Relaxed surfaces of V14Cd3C7 (R3m)

Miller indices refer to the conventional cell with roughly a = 2.9 Å, c = 118.7 Å. A slab's termination, or an adsorbate's site, needn't be the most stable one. Unless it was free, the lattice is the bulk crystal's, which may come from another functional.

A (0001) slab (7 C, 3 Cd and 14 V atoms), relaxed in r2SCAN with the first 19 atoms held:
24
Lattice="2.8977 0 0 -1.4488 2.5095 0 0 0 51.1828" pbc="T T F"
V 0 0 11.892
V 0 1.673 14.133
C 1.449 0.836 15.265
V 0 0 16.402
V 0 1.673 18.621
C 1.449 0.836 19.758
V 0 0 20.895
V 0 1.673 23.109
C 1.449 0.836 24.247
V 0 0 25.385
V 0 1.673 27.599
C 1.449 0.836 28.737
V 0 0 29.874
V 0 1.673 32.093
C 1.449 0.836 33.23
V 0 0 34.362
V 0 1.673 36.603
C 1.449 0.836 37.741
V 0 0 38.834
Cd 0 0 7.254
V 0 1.673 9.663
C 1.449 0.836 10.753
Cd 0 1.673 41.223
Cd 0 0 44.084

A (1 0 -1 13) slab (35 C, 15 Cd and 70 V atoms), relaxed in r2SCAN with the first 40 atoms held:
120
Lattice="2.8977 0 0 -1.4488 40.8191 0 0 0 26.5235" pbc="T T F"
C 0 25.809 11.405
C 1.449 35.155 11.425
C 1.449 3.659 11.452
C 0 13.006 11.472
V 1.449 27.128 11.908
V 0 36.475 11.928
V 0 4.978 11.955
V 1.449 14.283 11.987
V 0 29.511 12.118
V 1.449 38.832 12.145
V 1.449 7.34 12.17
Cd 0 16.798 12.16
C 1.449 30.825 12.622
C 0 40.151 12.648
C 0 8.659 12.674
Cd 0 19.837 13.056
Cd 1.449 22.683 13.137
V 0 32.143 13.126
V 0 0.652 13.151
V 1.449 9.973 13.178
V 0 25.201 13.309
V 1.449 34.505 13.341
V 1.449 3.008 13.368
V 0 12.356 13.388
C 1.449 26.477 13.824
C 0 35.824 13.844
C 0 4.328 13.871
C 1.449 13.675 13.891
V 0 27.796 14.327
V 1.449 37.143 14.347
V 1.449 5.647 14.374
V 0 14.951 14.406
V 1.449 30.179 14.536
V 0 8.008 14.589
Cd 1.449 17.466 14.579
V 0 39.5 14.564
C 0 31.493 15.041
C 0 0.001 15.067
C 1.449 9.327 15.093
Cd 1.449 20.506 15.474
Cd 0 15.869 6.922
V 1.449 5.984 7.703
Cd 0 18.842 7.726
Cd 1.449 21.548 7.659
V 0 28.151 7.671
C 1.449 29.464 7.708
V 1.449 37.488 7.677
C 0 38.799 7.734
C 0 7.292 7.758
V 0 30.693 8.34
V 1.449 8.518 8.389
V 1.449 40.029 8.368
V 0 23.873 8.63
V 1.449 1.596 8.739
V 1.449 33.094 8.714
V 0 10.931 8.781
C 1.449 25.154 8.838
C 0 2.931 8.949
C 0 34.428 8.922
C 1.449 12.28 8.955
V 1.449 4.214 9.516
V 0 13.498 9.514
V 0 26.405 9.499
V 1.449 35.71 9.49
Cd 1.449 16.027 9.599
V 0 6.644 9.823
V 1.449 28.82 9.774
V 0 38.138 9.792
C 0 30.163 10.237
C 1.449 7.991 10.288
C 1.449 39.483 10.263
Cd 1.449 19.036 10.453
Cd 0 21.816 10.57
V 1.449 31.485 10.708
V 0 40.807 10.735
V 0 9.317 10.756
V 1.449 24.469 10.852
V 0 2.323 11.007
V 1.449 11.684 11.029
V 0 33.82 10.98
V 1.449 1.335 15.513
V 0 10.667 15.54
V 1.449 32.826 15.49
Cd 0 23.348 15.701
V 1.449 25.87 15.732
V 0 3.67 15.784
V 1.449 13.061 15.82
V 0 35.164 15.757
C 0 27.132 16.235
C 1.449 36.486 16.229
C 1.449 4.993 16.256
C 0 14.405 16.298
V 0 6.337 16.726
V 1.449 28.484 16.657
V 0 37.832 16.701
V 1.449 15.746 16.944
V 1.449 8.757 17.017
V 0 30.922 16.975
V 1.449 40.262 17.003
Cd 0 18.453 17.261
C 1.449 0.727 17.569
C 0 10.032 17.593
C 1.449 32.205 17.555
V 0 2.061 17.782
V 1.449 11.365 17.779
V 0 33.542 17.752
V 1.449 35.937 18.124
V 1.449 4.448 18.151
V 0 13.74 18.158
Cd 0 21.46 18.227
V 0 26.711 18.187
Cd 1.449 24.22 18.348
C 1.449 27.932 18.75
C 0 5.678 18.785
V 1.449 6.989 18.842
V 0 29.247 18.796
C 0 37.165 18.758
V 1.449 38.477 18.814
C 1.449 14.889 18.904
V 0 16.208 18.918

A (0001) slab (7 C, 3 Cd and 14 V atoms), relaxed in r2SCAN with the first 19 atoms held:
24
Lattice="2.8977 0 0 -1.4488 2.5095 0 0 0 51.213" pbc="T T F"
V 1.449 0.836 12.383
C 0 0 13.475
V 0 1.673 14.613
V 1.449 0.836 16.854
C 0 0 17.986
V 0 1.673 19.123
V 1.449 0.836 21.342
C 0 0 22.479
V 0 1.673 23.617
V 1.449 0.836 25.831
C 0 0 26.968
V 0 1.673 28.106
V 1.449 0.836 30.32
C 0 0 31.458
V 0 1.673 32.595
V 1.449 0.836 34.814
C 0 0 35.951
V 0 1.673 37.083
V 1.449 0.836 39.324
Cd 0 0 7.072
Cd 0 1.673 9.992
C 0 0 40.462
V 0 1.673 41.555
Cd 1.449 0.836 43.965

A (1 0 -1 13) slab (35 C, 15 Cd and 70 V atoms), relaxed in r2SCAN with the first 40 atoms held:
120
Lattice="2.8977 0 0 -1.4488 40.8191 0 0 0 26.5236" pbc="T T F"
C 1.449 30.825 11.431
C 0 8.659 11.483
C 0 40.151 11.457
Cd 0 19.837 11.864
Cd 1.449 22.683 11.946
V 0 32.143 11.934
V 0 0.652 11.96
V 1.449 9.973 11.987
V 0 25.201 12.118
V 1.449 34.505 12.15
V 1.449 3.008 12.176
V 0 12.356 12.196
C 1.449 26.477 12.633
C 0 4.328 12.68
C 1.449 13.675 12.7
C 0 35.824 12.653
V 0 27.796 13.136
V 1.449 5.647 13.183
V 0 14.951 13.215
V 1.449 37.143 13.156
V 1.449 30.179 13.345
V 0 8.008 13.398
Cd 1.449 17.466 13.388
V 0 39.5 13.373
C 0 31.493 13.85
C 0 0.001 13.876
C 1.449 9.327 13.901
Cd 1.449 20.506 14.283
V 1.449 1.32 14.379
V 0 10.641 14.406
Cd 0 23.351 14.365
V 1.449 32.812 14.353
V 1.449 25.869 14.536
V 0 3.677 14.595
V 1.449 13.024 14.615
V 0 35.174 14.568
C 1.449 4.997 15.098
C 0 14.343 15.119
C 0 27.146 15.051
C 1.449 36.492 15.072
V -0.001 23.928 7.63
C 1.448 25.25 7.625
V 1.449 1.672 7.71
V 0 10.898 7.728
V 1.449 33.162 7.682
C 0 34.473 7.739
C 0 2.985 7.766
C 1.449 12.213 7.769
V 0 13.429 8.337
Cd 1.449 15.925 8.265
V 1.449 4.213 8.399
V -0.001 26.405 8.364
V 1.449 35.703 8.373
V 1.449 28.785 8.744
V 0 38.09 8.742
V 0 6.606 8.771
C 0 30.118 8.93
C 1.449 7.943 8.968
C 1.449 39.424 8.955
Cd 1.45 18.979 9.09
Cd 0.001 21.685 9.303
V 0 9.226 9.548
V 1.449 31.394 9.506
V 0 40.708 9.521
V 1.449 24.41 9.589
V 0 2.318 9.823
V 0 33.814 9.798
V 1.449 11.664 9.867
C 0 25.751 10.228
C 1.449 3.665 10.294
C 0 13.015 10.288
C 1.449 35.159 10.268
V 1.449 27.095 10.705
V 0 36.482 10.74
V 0 4.987 10.767
V 1.449 14.277 10.795
Cd 0 16.793 10.827
V 1.449 7.325 11.034
V 0 29.486 10.984
V 1.449 38.816 11.011
V 0 6.33 15.545
V 1.449 28.473 15.491
V 0 37.829 15.517
V 1.449 15.679 15.671
V 1.449 8.663 15.815
V 0 30.839 15.768
V 1.449 40.164 15.789
Cd 0 18.306 15.987
C 1.449 32.165 16.236
C 1.449 0.668 16.261
C 0 9.983 16.286
V 0 2.014 16.731
V 1.449 11.323 16.748
V 0 33.512 16.699
Cd 0 21.331 16.904
Cd 1.449 24.168 16.896
V 1.449 4.44 17.033
V 0 13.719 17.012
V 0 26.67 17.005
V 1.449 35.939 17.007
C 0 5.722 17.602
C 1.449 27.884 17.568
C 0 37.222 17.575
C 1.449 14.959 17.683
V 0 29.232 17.74
V 1.449 7.055 17.812
V 1.449 38.557 17.785
V 0 16.229 17.91
V 1.449 31.641 18.136
V 1.449 0.123 18.156
V 0 9.454 18.185
C 0 1.353 18.79
V 1.449 2.664 18.847
C 1.449 10.685 18.816
C 0 32.867 18.766
V 1.449 34.174 18.821
V 0 11.997 18.856
Cd 1.449 18.42 19.053
Cd 0 23.846 19.483
Cd 1.449 21.228 19.717

A (1 0 -1 10) slab (35 C, 15 Cd and 70 V atoms), relaxed in r2SCAN with the first 45 atoms held:
120
Lattice="2.8977 0 0 0 40.2234 0 0 0 26.7171" pbc="T T F"
V 1.449 14.442 11.143
C 0 25.982 11.255
V 0 34.025 11.256
V 0 0.766 11.486
C 0 8.787 11.49
Cd 0 16.942 11.467
V 1.449 3.105 11.843
V 1.449 27.269 11.837
C 1.449 35.311 11.838
V 1.449 10.068 12.073
V 0 29.635 12.189
C 0 4.392 12.425
V 0 12.434 12.425
V 0 36.597 12.419
Cd 0 19.922 12.544
Cd 1.449 22.758 12.796
C 1.449 30.916 12.772
V 1.449 38.937 12.777
V 1.449 5.678 13.007
C 1.449 13.721 13.007
V 0 25.261 13.119
C 0 0.001 13.359
V 0 8.023 13.363
V 0 32.202 13.354
V 0 14.964 13.598
C 1.449 26.504 13.71
V 1.449 34.546 13.71
V 1.449 1.288 13.94
C 1.449 9.309 13.945
Cd 1.449 17.464 13.922
V 0 3.627 14.298
V 0 27.79 14.292
C 0 35.832 14.292
V 0 10.59 14.528
V 1.449 30.156 14.644
C 1.449 4.914 14.879
V 1.449 12.956 14.88
V 1.449 37.119 14.874
Cd 1.449 20.444 14.998
C 0 31.438 15.227
V 0 39.459 15.232
Cd 0 23.28 15.251
V 0 6.2 15.461
C 0 14.243 15.462
V 1.449 25.783 15.574
Cd 1.449 21.93 7.276
Cd 0 19.191 7.364
C 0 3.361 7.659
V 0 28.572 7.666
V 0 35.752 7.664
C 1.449 29.884 7.791
V 0 11.277 7.887
C 1.449 12.592 8.008
V 1.449 37.827 8.046
V 1.449 4.496 8.07
C 0 39.174 8.349
V 0 24.214 8.371
V 0 31.081 8.489
V 0 6.878 8.702
V 0 13.77 8.657
Cd 1.449 16.321 8.671
C 1.449 25.483 8.655
C 1.449 8.217 8.936
V 1.449 33.466 8.905
V 1.449 0.15 9.083
V 0 2.559 9.366
V 0 26.698 9.384
C 0 34.776 9.365
V 0 9.461 9.59
V 1.449 29.107 9.801
C 1.449 3.828 9.951
Cd 1.449 19.241 9.993
V 1.449 36.053 9.996
V 1.449 11.891 10.053
Cd 0 22.04 10.172
C 0 30.417 10.349
V 0 38.394 10.344
V 0 5.143 10.545
C 0 13.214 10.566
V 1.449 24.679 10.622
V 1.449 31.715 10.89
C 1.449 39.689 10.923
V 1.449 7.482 10.971
V 1.449 32.742 15.746
C 1.449 0.536 15.794
V 1.449 8.511 15.828
V 1.449 15.551 16.095
C 0 27.011 16.152
V 0 35.081 16.172
V 0 1.831 16.373
C 0 9.81 16.368
Cd 0 18.173 16.416
V 1.449 4.173 16.722
V 1.449 28.332 16.666
C 1.449 36.396 16.766
V 1.449 11.121 16.916
V 0 30.762 17.127
V 0 13.536 17.336
C 0 5.45 17.352
V 0 37.665 17.352
V 1.449 40.075 17.634
V 1.449 6.76 17.812
C 1.449 32.006 17.781
Cd 0 21.15 18.038
Cd 1.449 23.916 17.972
V 0 33.345 18.015
C 1.449 14.757 18.063
V 0 26.452 18.063
V 0 9.147 18.228
V 0 16.037 18.317
C 0 1.051 18.368
V 1.449 35.728 18.647
V 1.449 2.398 18.671
C 1.449 27.633 18.712
V 0 28.947 18.834
C 1.449 10.344 18.926
V 0 11.657 19.05
V 0 4.473 19.053
Cd 1.449 18.445 19.093
C 0 36.862 19.058

A (10-11) slab (35 C, 15 Cd and 70 V atoms), relaxed in r2SCAN with the first 43 atoms held:
120
Lattice="2.8977 0 0 -1.4488 39.3528 0 0 0 27.0066" pbc="T T F"
Cd 0 19.723 11.306
V 0 14.655 11.414
V 0 10.184 11.509
V 0 5.697 11.605
V 0 1.209 11.7
V 1.449 36.073 11.795
V 1.449 31.581 11.891
V 1.449 27.072 11.987
Cd 1.449 22.461 12.085
Cd 1.449 17.05 12.2
V 1.449 12.443 12.298
V 1.449 7.933 12.394
V 1.449 3.441 12.489
V 0 38.305 12.585
V 0 33.817 12.68
V 0 29.33 12.775
V 0 24.86 12.871
C 0 13.597 13.11
C 0 9.088 13.206
C 0 4.596 13.301
C 0 0.107 13.397
C 1.449 34.971 13.492
C 1.449 30.479 13.588
C 1.449 25.97 13.684
Cd 1.449 19.776 13.815
V 1.449 14.708 13.923
V 1.449 10.238 14.018
V 1.449 5.75 14.113
V 1.449 1.263 14.209
V 0 36.127 14.304
V 0 31.634 14.4
V 0 27.125 14.496
Cd 0 22.514 14.594
Cd 0 17.104 14.709
V 0 12.496 14.807
V 0 7.987 14.903
V 0 3.494 14.998
V 1.449 38.358 15.094
V 1.449 33.87 15.189
V 1.449 29.383 15.284
V 1.449 24.913 15.379
C 1.449 13.651 15.619
C 1.449 9.141 15.715
V 1.449 12.126 7.629
V 1.449 7.668 7.726
V 1.449 3.166 7.816
V 0 38.027 7.909
C 0 13.396 7.987
V 0 33.538 8.003
C 0 8.917 8.103
V 0 29.034 8.12
C 0 4.413 8.2
V 0 24.754 8.203
C 1.449 39.273 8.295
C 1.449 34.784 8.39
C 1.449 26.032 8.516
C 1.449 30.288 8.478
Cd 1.449 19.525 8.658
V 1.449 14.43 8.844
V 1.449 10.031 8.968
V 1.449 5.527 9.061
V 1.449 1.034 9.155
Cd 0 16.896 9.302
Cd 0 22.18 9.255
V 0 31.407 9.337
V 0 35.898 9.251
V 0 26.996 9.525
V 0 12.342 9.876
V 0 7.829 9.96
V 0 3.333 10.057
V 1.449 24.735 10.231
V 1.449 33.708 10.246
V 1.449 38.195 10.153
V 1.449 29.237 10.355
C 1.449 13.552 10.622
C 1.449 9.033 10.718
C 1.449 4.539 10.813
C 1.449 0.048 10.909
C 0 34.912 11.004
C 0 30.434 11.101
C 0 25.887 11.182
C 1.449 4.656 15.79
C 1.449 0.166 15.885
C 0 35.028 15.981
C 0 30.532 16.076
C 0 26.002 16.187
V 0 5.861 16.549
V 0 10.337 16.452
V 0 14.806 16.492
V 0 1.372 16.64
V 1.449 36.234 16.737
V 1.449 31.736 16.833
Cd 0 19.93 16.91
V 1.449 27.212 16.927
Cd 1.449 22.667 17.219
V 1.449 12.583 17.306
Cd 1.449 17.284 17.344
V 1.449 3.668 17.541
V 1.449 8.164 17.467
V 0 38.533 17.639
V 0 34.038 17.732
V 0 29.53 17.827
V 0 25.095 17.974
C 0 9.284 18.326
C 0 13.609 18.272
C 0 4.78 18.404
C 0 0.295 18.498
C 1.449 35.152 18.593
V 1.449 10.534 18.699
C 1.449 30.647 18.689
V 1.449 6.024 18.793
V 1.449 14.804 18.784
C 1.449 26.144 18.808
V 1.449 1.541 18.884
V 0 36.399 18.976
V 0 31.895 19.067
V 0 27.415 19.157
Cd 0 22.035 19.724
Cd 0 16.837 20.168
Cd 1.449 19.449 20.177

A (01-12) slab (35 C, 15 Cd and 70 V atoms), relaxed in r2SCAN with the first 67 atoms held:
120
Lattice="2.8977 0 0 0 39.3795 0 0 0 30.0069" pbc="T T F"
C 0 8.762 11.624
V 1.449 26.787 11.553
V 1.449 31.293 11.745
C 0 13.268 11.816
V 1.449 35.782 11.936
V 1.449 0.889 12.127
V 1.449 5.373 12.317
V 0 24.523 12.294
V 1.449 9.858 12.508
V 0 28.99 12.484
V 1.449 14.325 12.698
V 0 33.474 12.675
Cd 1.449 19.39 12.913
V 0 37.959 12.866
V 0 3.065 13.056
V 0 7.555 13.247
C 1.449 25.579 13.177
V 0 12.061 13.439
C 1.449 30.086 13.368
Cd 0 16.666 13.635
C 1.449 34.575 13.559
C 1.449 39.06 13.75
C 1.449 4.166 13.941
Cd 0 22.073 13.865
C 1.449 8.655 14.131
V 0 26.68 14.061
C 1.449 13.162 14.323
V 0 31.186 14.252
V 0 35.676 14.443
V 0 0.782 14.634
V 0 5.267 14.825
V 1.449 24.416 14.802
V 0 9.751 15.015
V 1.449 28.884 14.992
V 0 14.219 15.205
V 1.449 33.368 15.182
Cd 0 19.283 15.421
V 1.449 37.852 15.373
V 1.449 2.959 15.564
C 0 25.473 15.684
V 1.449 7.448 15.755
V 1.449 11.955 15.946
C 0 29.979 15.875
Cd 1.449 16.559 16.142
C 0 34.468 16.066
C 0 38.954 16.257
C 0 4.06 16.448
Cd 1.449 21.966 16.372
C 0 8.549 16.639
V 1.449 26.574 16.568
C 0 13.055 16.83
V 1.449 31.08 16.759
V 1.449 35.569 16.95
V 1.449 0.675 17.141
V 1.449 5.16 17.332
V 0 24.31 17.309
V 1.449 9.644 17.522
V 0 28.777 17.499
V 1.449 14.112 17.712
V 0 33.261 17.689
Cd 1.449 19.176 17.928
V 0 37.746 17.88
V 0 2.852 18.071
C 1.449 25.366 18.191
V 0 7.342 18.262
C 1.449 29.872 18.383
V 0 11.848 18.453
V 0 24.699 7.642
V 0 29.116 7.853
C 1.449 25.958 8.025
C 1.449 30.357 8.288
Cd 0 22.101 8.641
V 0 26.879 9.075
V 0 31.329 9.273
V 1.449 24.587 9.666
V 1.449 29.082 10.036
Cd 0 19.472 10.106
V 1.449 33.522 10.341
C 0 25.676 10.67
V 1.449 38.008 10.674
V 1.449 3.115 10.868
Cd 1.449 16.86 10.912
C 0 30.201 10.9
C 0 34.731 10.961
V 1.449 7.572 11.067
C 0 39.228 11.15
C 0 4.338 11.338
V 1.449 12.063 11.296
Cd 1.449 22.179 11.297
C 1.449 34.364 18.539
Cd 0 16.449 18.701
V 0 26.566 18.717
C 1.449 38.846 18.747
C 1.449 3.96 18.934
C 1.449 8.437 19.122
Cd 0 21.807 19.136
V 0 31.054 19.083
C 1.449 12.977 19.334
V 0 35.495 19.408
V 0 0.624 19.577
V 0 5.115 19.768
V 0 9.584 19.947
V 1.449 33.235 20.16
V 0 14.066 20.362
V 1.449 37.747 20.431
V 1.449 2.863 20.619
Cd 0 19.145 20.684
V 1.449 7.352 20.82
V 1.449 11.77 20.92
C 0 34.203 21.143
Cd 1.449 16.556 21.384
C 0 38.805 21.355
C 0 3.92 21.55
V 1.449 35.449 21.585
C 0 8.413 21.75
V 1.449 0.649 21.814
V 1.449 5.139 22.014
C 0 12.664 21.994
V 1.449 9.641 22.186
V 1.449 13.922 22.385

A (10-14) slab (35 C, 15 Cd and 70 V atoms), relaxed in r2SCAN with the first 83 atoms held:
120
Lattice="2.8977 0 0 0 39.486 0 0 0 32.0159" pbc="T T F"
V 0 38.495 11.52
V 1.449 27.246 11.637
C 1.449 4.687 11.877
V 0 34.022 11.901
Cd 1.449 22.651 12.028
C 1.449 0.213 12.257
V 0 29.55 12.281
Cd 1.449 17.259 12.487
V 0 5.89 12.614
C 1.449 35.226 12.638
V 0 25.095 12.66
V 1.449 12.667 12.877
V 0 1.418 12.994
C 1.449 30.749 13.018
V 1.449 8.172 13.259
C 1.449 26.255 13.401
V 0 36.43 13.375
V 1.449 3.695 13.64
C 0 13.871 13.614
V 0 31.953 13.756
Cd 1.449 20.082 13.926
C 0 9.376 13.997
V 1.449 38.707 14.021
V 0 27.459 14.138
C 0 4.899 14.377
V 1.449 15.031 14.355
V 1.449 34.235 14.401
Cd 0 22.864 14.529
V 1.449 10.575 14.734
C 0 0.426 14.758
V 1.449 29.763 14.781
Cd 0 17.471 14.987
V 1.449 6.103 15.114
C 0 35.438 15.138
V 1.449 25.308 15.16
V 0 12.879 15.378
V 1.449 1.631 15.495
C 0 30.961 15.519
V 0 8.385 15.76
C 0 26.467 15.901
V 1.449 36.643 15.875
V 0 3.907 16.141
C 1.449 14.083 16.115
V 1.449 32.165 16.256
Cd 0 20.294 16.426
C 1.449 9.589 16.497
V 0 38.92 16.521
V 1.449 27.672 16.638
C 1.449 5.112 16.878
V 0 15.244 16.856
V 0 34.447 16.901
Cd 1.449 23.076 17.029
V 0 10.788 17.235
C 1.449 0.639 17.258
V 0 29.975 17.282
Cd 1.449 17.684 17.488
V 0 6.316 17.615
C 1.449 35.651 17.639
V 0 25.52 17.661
V 1.449 13.092 17.878
V 0 1.843 17.995
C 1.449 31.174 18.019
V 1.449 8.598 18.26
C 1.449 26.68 18.402
V 0 36.856 18.376
V 1.449 4.12 18.641
C 0 14.296 18.615
V 0 32.378 18.756
Cd 1.449 20.507 18.927
C 0 9.802 18.997
V 1.449 39.132 19.022
V 0 27.884 19.139
C 0 5.325 19.378
V 1.449 15.456 19.356
V 1.449 34.66 19.402
Cd 0 23.289 19.529
V 1.449 11.001 19.735
C 0 0.851 19.759
Cd 0 17.896 19.988
V 1.449 6.528 20.115
C 0 35.864 20.139
V 0 13.304 20.379
V 1.449 2.056 20.496
V 0 29.102 7.685
V 0 24.657 8.048
C 1.449 30.389 7.956
C 1.449 25.959 8.254
V 0 31.471 8.812
V 0 27.016 9.168
Cd 0 22.213 9.414
V 1.449 33.795 9.593
V 1.449 29.342 9.849
C 0 35.086 10.038
V 1.449 24.814 10.058
C 0 30.57 10.566
C 0 26.032 10.904
V 1.449 36.19 10.901
Cd 0 19.718 11.154
V 1.449 31.774 11.274
V 0 3.439 11.482
V 1.449 37.123 20.663
V 0 8.786 20.753
C 1.449 14.53 21.113
V 0 4.4 21.189
C 1.449 9.996 21.457
V 0 39.405 21.499
Cd 0 20.875 21.621
C 1.449 5.552 21.995
V 0 15.754 21.97
V 0 11.229 22.161
C 1.449 0.995 22.365
V 0 6.827 22.45
Cd 1.449 18.375 22.628
V 0 2.283 22.652
V 1.449 13.545 22.845
V 1.449 9.122 23.223
C 0 14.594 23.767
V 1.449 15.894 23.98
C 0 10.216 24.071
V 1.449 11.499 24.344
